Relaxed surfaces of Ba5Cr2O7 (Immm)

Miller indices refer to the conventional cell with roughly a = 3.8 Å, b = 4.0 Å, c = 32.5 Å. A slab's termination, or an adsorbate's site, needn't be the most stable one. Unless it was free, the lattice is the bulk crystal's, which may come from another functional.

A (001) slab (10 Ba, 4 Cr and 14 O atoms), relaxed in r2SCAN with the first 8 atoms held:
28
Lattice="5.5623 0 0 -0.2788 5.5553 0 0 0 29.2836" pbc="T T F"
Cr 0 0 12.635
O 4.102 1.389 12.64
Cr 2.642 2.778 12.635
O 1.181 4.166 12.64
O 0 0 14.647
Ba 2.781 0 14.63
Ba -0.139 2.778 14.63
O 2.642 2.778 14.647
Ba 0 0 7.956
Ba 2.642 2.778 7.956
O 2.781 0 8.059
O -0.139 2.778 8.059
O 0 0 10.595
O 2.642 2.778 10.595
Ba 2.781 0 10.669
Ba -0.139 2.778 10.669
O 2.781 0 17.35
O -0.139 2.778 17.35
Ba 0 0 17.372
Ba 2.642 2.778 17.372
Cr 2.781 0 19.372
O 1.321 1.389 19.393
Cr -0.139 2.778 19.372
O 3.963 4.166 19.393
Ba 0 0 21.383
O 2.781 0 21.355
O -0.139 2.778 21.355
Ba 2.642 2.778 21.383

A (001) slab (10 Ba, 4 Cr and 14 O atoms), relaxed in r2SCAN:
28
Lattice="5.5623 0 0 -0.2788 5.5553 0 0 0 29.2949" pbc="T T F"
O 0 0 7.927
Ba 2.781 0 7.898
Ba -0.139 2.778 7.898
O 2.642 2.778 7.927
Cr 0 0 9.908
O 4.102 1.389 9.883
Cr 2.642 2.778 9.908
O 1.181 4.166 9.883
O 0 0 11.934
Ba 2.781 0 11.9
Ba -0.139 2.778 11.9
O 2.642 2.778 11.934
Ba 0 0 14.647
O 2.781 0 14.647
O -0.139 2.778 14.647
Ba 2.642 2.778 14.647
O 0 0 17.361
Ba 2.781 0 17.395
Ba -0.139 2.778 17.395
O 2.642 2.778 17.361
Cr 0 0 19.386
O 4.102 1.389 19.412
Cr 2.642 2.778 19.386
O 1.181 4.166 19.412
O 0 0 21.368
Ba 2.781 0 21.397
Ba -0.139 2.778 21.397
O 2.642 2.778 21.368
